Relaxed structures: Fm-3m KF(100) on P4/n SrBr2(001)

10 cells of KF(100) on 1 of SrBr2(001), with [021] along [100]; the film is strained by −1.7% and −1.7% in the plane and +0.8% along its normal. The learned potential PET-MAD placed the film on the substrate, for up to three pairs of terminations. DFT then relaxed up to 6 Å on each side of the interface, with the rest of the substrate held and the rest of the film rigid, and the same atoms of each slab alone.

The interface (60 Br, 70 F, 70 K and 30 Sr atoms), relaxed in r2SCAN+rVV10:
230
Lattice="11.5981 0 0 0 11.5981 0 0 0 53.76" pbc="T T F"
Br 5.801 5.802 7.209
Br 2.405 4.818 8.429
Br 9.191 6.784 8.424
Br 10.686 3.169 8.459
Br 0.916 8.433 8.464
Sr 7.628 4.191 9.045
Sr 3.972 7.41 9.046
Sr 1.851 1.99 9.389
Sr 9.742 9.612 9.395
Sr 0 5.803 9.993
Br 8.168 1.005 10.066
Br 4.79 2.443 10.126
Br 6.806 9.158 10.127
Br 3.433 10.596 10.063
Br 0.001 -0.001 10.754
Br 5.799 5.8 10.898
Br 9.154 4.769 11.729
Br 2.442 6.83 11.731
Sr 5.798 0.004 11.857
Br 0.994 3.408 11.885
Br 10.605 8.193 11.887
Sr 9.836 1.864 12.623
Sr 1.763 9.741 12.623
Sr 3.95 4.086 12.676
Sr 7.644 7.516 12.678
Br 3.352 1.089 13.515
Br 6.888 2.447 13.515
Br 4.71 9.151 13.515
Br 8.246 10.509 13.515
Br 0 0 14.418
Br 5.799 5.799 14.418
Br 10.509 3.352 15.321
Br 2.447 4.71 15.321
Br 9.151 6.888 15.321
Br 1.089 8.246 15.321
Sr 1.881 1.719 16.2
Sr 7.518 3.919 16.2
Sr 4.08 7.68 16.2
Sr 9.717 9.879 16.2
Sr 0 5.799 16.957
Br 8.212 1.022 17.205
Br 4.777 2.413 17.205
Br 6.821 9.185 17.205
Br 3.386 10.576 17.205
Br 0 0 17.961
Br 5.799 5.799 17.961
Br 1.022 3.386 18.716
Br 9.185 4.777 18.716
Br 2.413 6.821 18.716
Br 10.576 8.212 18.716
Sr 5.799 0 18.964
Sr 9.879 1.881 19.722
Sr 3.919 4.08 19.722
Sr 7.68 7.518 19.722
Sr 1.719 9.717 19.722
Br 3.352 1.089 20.6
Br 6.888 2.447 20.6
Br 4.71 9.151 20.6
Br 8.246 10.509 20.6
Br 0 0 21.503
Br 5.799 5.799 21.503
Br 10.509 3.352 22.406
Br 2.447 4.71 22.406
Br 9.151 6.888 22.406
Br 1.089 8.246 22.406
Sr 9.734 9.821 23.23
Sr 1.903 1.695 23.256
Sr 7.484 3.967 23.283
Sr 4.082 7.666 23.375
Br 8.119 0.958 23.94
Sr 0.047 5.82 24.047
Br 4.785 2.428 24.172
Br 6.834 9.118 24.154
Br 3.374 10.552 24.268
Br 11.59 11.517 24.902
Br 5.799 5.786 25.289
Br 1.063 3.385 25.735
Br 9.248 4.827 25.789
Br 10.62 8.211 25.91
Sr 5.842 11.557 25.886
Br 2.375 6.856 25.955
Sr 9.71 1.821 26.334
Sr 3.93 3.898 26.823
Sr 7.715 7.667 26.812
Sr 1.734 9.996 26.995
Br 6.864 2.582 27.466
Br 8.341 10.691 27.455
Br 3.544 0.923 27.617
Br 4.939 8.99 27.563
Br 0.059 0.841 28.204
F 8.112 7.07 29.045
F 3.785 4.489 29.083
F 1.454 9.214 29.194
K 10.63 8.076 29.716
K 2.579 6.859 29.768
K 6.014 5.684 30.229
K 1.304 3.189 30.279
K 8.383 0.986 30.437
K 4.929 2.141 30.427
K 9.507 4.499 30.421
F 0.235 5.793 30.377
K 7.091 9.24 30.418
K 3.771 10.361 30.435
F 7.177 3.484 30.715
F 4.766 7.862 30.701
F 9.546 10.118 30.75
F 6.039 11.499 30.715
F 2.547 1.014 30.837
F 10.59 2.281 30.839
K 0.212 11.387 30.905
K 0.237 5.694 33.049
F 1.435 3.406 33.13
F 9.494 4.606 33.144
F 6.048 5.691 33.083
F 8.351 1.024 33.241
F 4.859 2.269 33.2
K 7.214 3.349 33.23
F 2.53 6.824 33.206
K 4.83 7.99 33.219
F 10.661 7.985 33.21
F 7.15 9.126 33.184
F 3.635 10.292 33.178
K 6 11.492 33.248
K 2.566 1.07 33.312
K 10.666 2.243 33.311
K 3.72 4.562 33.283
K 8.346 6.873 33.302
K 1.369 9.092 33.325
K 9.459 10.292 33.271
F 0.237 11.431 33.385
F 2.541 1.046 35.901
K 8.34 1.046 35.901
K 4.86 2.206 35.901
F 10.659 2.206 35.901
K 1.381 3.366 35.901
F 7.18 3.366 35.901
F 3.7 4.526 35.901
K 9.5 4.526 35.901
F 0.221 5.686 35.901
K 6.02 5.686 35.901
K 2.541 6.845 35.901
F 8.34 6.845 35.901
F 4.86 8.005 35.901
K 10.659 8.005 35.901
F 1.381 9.165 35.901
K 7.18 9.165 35.901
K 3.7 10.325 35.901
F 9.5 10.325 35.901
K 0.221 11.485 35.901
F 6.02 11.485 35.901
K 2.541 1.046 38.561
F 8.34 1.046 38.561
F 4.86 2.206 38.561
K 10.659 2.206 38.561
F 1.381 3.366 38.561
K 7.18 3.366 38.561
K 3.7 4.526 38.561
F 9.5 4.526 38.561
K 0.221 5.686 38.561
F 6.02 5.686 38.561
F 2.541 6.845 38.561
K 8.34 6.845 38.561
K 4.86 8.005 38.561
F 10.659 8.005 38.561
K 1.381 9.165 38.561
F 7.18 9.165 38.561
F 3.7 10.325 38.561
K 9.5 10.325 38.561
F 0.221 11.485 38.561
K 6.02 11.485 38.561
F 2.541 1.046 41.222
K 8.34 1.046 41.222
K 4.86 2.206 41.222
F 10.659 2.206 41.222
K 1.381 3.366 41.222
F 7.18 3.366 41.222
F 3.7 4.526 41.222
K 9.5 4.526 41.222
F 0.221 5.686 41.222
K 6.02 5.686 41.222
K 2.541 6.845 41.222
F 8.34 6.845 41.222
F 4.86 8.005 41.222
K 10.659 8.005 41.222
F 1.381 9.165 41.222
K 7.18 9.165 41.222
K 3.7 10.325 41.222
F 9.5 10.325 41.222
K 0.221 11.485 41.222
F 6.02 11.485 41.222
K 2.55 1.039 43.883
F 8.344 1.04 43.894
F 4.865 2.2 43.894
K 10.668 2.199 43.883
F 1.385 3.359 43.894
K 7.189 3.358 43.883
K 3.709 4.518 43.883
F 9.504 4.519 43.894
K 0.23 5.678 43.883
F 6.024 5.679 43.894
F 2.545 6.839 43.894
K 8.349 6.838 43.883
K 4.869 7.997 43.883
F 10.664 7.998 43.894
K 1.39 9.157 43.883
F 7.184 9.158 43.894
F 3.705 10.318 43.894
K 9.508 10.317 43.883
F 0.226 11.478 43.894
K 6.029 11.477 43.883
F 2.54 1.046 46.525
K 8.34 1.046 46.548
K 4.861 2.205 46.548
F 10.659 2.206 46.525
K 1.381 3.365 46.548
F 7.179 3.366 46.525
F 3.7 4.525 46.525
K 9.5 4.525 46.548
F 0.22 5.685 46.525
K 6.02 5.685 46.548
K 2.541 6.845 46.548
F 8.339 6.845 46.525
F 4.86 8.005 46.525
K 10.66 8.005 46.548
F 1.38 9.165 46.525
K 7.18 9.164 46.548
K 3.701 10.324 46.548
F 9.499 10.324 46.525
K 0.221 11.484 46.548
F 6.019 11.484 46.525

The strained slab of Fm-3m KF(100) alone (70 F and 70 K atoms), relaxed in r2SCAN+rVV10:
140
Lattice="11.5981 0 0 0 11.5981 0 0 0 30.24" pbc="T T F"
K 8.344 1.048 7.126
K 4.865 2.208 7.137
K 1.387 3.368 7.129
K 9.505 4.525 7.142
K 6.027 5.687 7.134
K 2.547 6.847 7.142
K 10.665 8.006 7.132
K 7.184 9.166 7.139
K 3.704 10.326 7.128
F 2.545 1.048 7.16
F 10.663 2.207 7.165
F 7.185 3.365 7.158
F 3.708 4.527 7.157
F 0.227 5.686 7.16
F 8.344 6.848 7.159
F 4.864 8.007 7.159
F 1.384 9.167 7.162
F 9.503 10.327 7.16
K 0.226 11.488 7.151
F 6.025 11.486 7.161
F 8.345 1.05 9.795
K 2.548 1.05 9.807
F 4.865 2.212 9.799
K 10.665 2.209 9.81
F 1.387 3.37 9.797
K 7.186 3.368 9.806
K 3.708 4.529 9.81
F 9.504 4.53 9.801
K 0.227 5.688 9.806
F 6.025 5.689 9.796
F 2.546 6.849 9.802
K 8.346 6.85 9.81
K 4.866 8.008 9.806
F 10.664 8.009 9.8
K 1.387 9.168 9.81
F 7.185 9.168 9.798
F 3.704 10.328 9.794
K 9.506 10.327 9.804
F 0.227 11.488 9.802
K 6.026 11.489 9.807
F 2.549 1.048 12.466
K 8.348 1.048 12.466
K 4.869 2.208 12.466
F 10.668 2.208 12.466
K 1.389 3.368 12.466
F 7.188 3.368 12.466
F 3.709 4.528 12.466
K 9.508 4.528 12.466
F 0.229 5.688 12.466
K 6.028 5.688 12.466
K 2.549 6.848 12.466
F 8.348 6.848 12.466
F 4.869 8.007 12.466
K 10.668 8.007 12.466
F 1.389 9.167 12.466
K 7.188 9.167 12.466
K 3.709 10.327 12.466
F 9.508 10.327 12.466
K 0.229 11.487 12.466
F 6.028 11.487 12.466
K 2.549 1.048 15.127
F 8.348 1.048 15.127
F 4.869 2.208 15.127
K 10.668 2.208 15.127
F 1.389 3.368 15.127
K 7.188 3.368 15.127
K 3.709 4.528 15.127
F 9.508 4.528 15.127
K 0.229 5.688 15.127
F 6.028 5.688 15.127
F 2.549 6.848 15.127
K 8.348 6.848 15.127
K 4.869 8.007 15.127
F 10.668 8.007 15.127
K 1.389 9.167 15.127
F 7.188 9.167 15.127
F 3.709 10.327 15.127
K 9.508 10.327 15.127
F 0.229 11.487 15.127
K 6.028 11.487 15.127
F 2.549 1.048 17.787
K 8.348 1.048 17.787
K 4.869 2.208 17.787
F 10.668 2.208 17.787
K 1.389 3.368 17.787
F 7.188 3.368 17.787
F 3.709 4.528 17.787
K 9.508 4.528 17.787
F 0.229 5.688 17.787
K 6.028 5.688 17.787
K 2.549 6.848 17.787
F 8.348 6.848 17.787
F 4.869 8.007 17.787
K 10.668 8.007 17.787
F 1.389 9.167 17.787
K 7.188 9.167 17.787
K 3.709 10.327 17.787
F 9.508 10.327 17.787
K 0.229 11.487 17.787
F 6.028 11.487 17.787
K 2.558 1.041 20.449
K 10.677 2.201 20.449
K 7.197 3.361 20.449
K 3.718 4.52 20.449
K 0.238 5.68 20.449
K 8.357 6.84 20.449
K 4.877 8 20.449
K 1.398 9.159 20.449
K 9.517 10.319 20.449
K 6.037 11.479 20.449
F 8.352 1.042 20.46
F 4.873 2.202 20.46
F 1.394 3.361 20.46
F 9.512 4.521 20.46
F 6.033 5.681 20.46
F 2.553 6.841 20.46
F 10.672 8.001 20.46
F 7.193 9.161 20.46
F 3.713 10.32 20.46
F 0.234 11.48 20.46
F 2.548 1.048 23.091
K 8.348 1.048 23.114
K 4.869 2.208 23.114
F 10.667 2.208 23.091
K 1.389 3.368 23.114
F 7.187 3.368 23.091
F 3.708 4.527 23.091
K 9.508 4.527 23.114
F 0.229 5.687 23.091
K 6.029 5.687 23.114
K 2.549 6.847 23.114
F 8.347 6.847 23.091
F 4.868 8.007 23.091
K 10.668 8.007 23.114
F 1.388 9.167 23.091
K 7.189 9.166 23.114
K 3.709 10.326 23.114
F 9.507 10.326 23.091
K 0.23 11.486 23.114
F 6.028 11.486 23.091
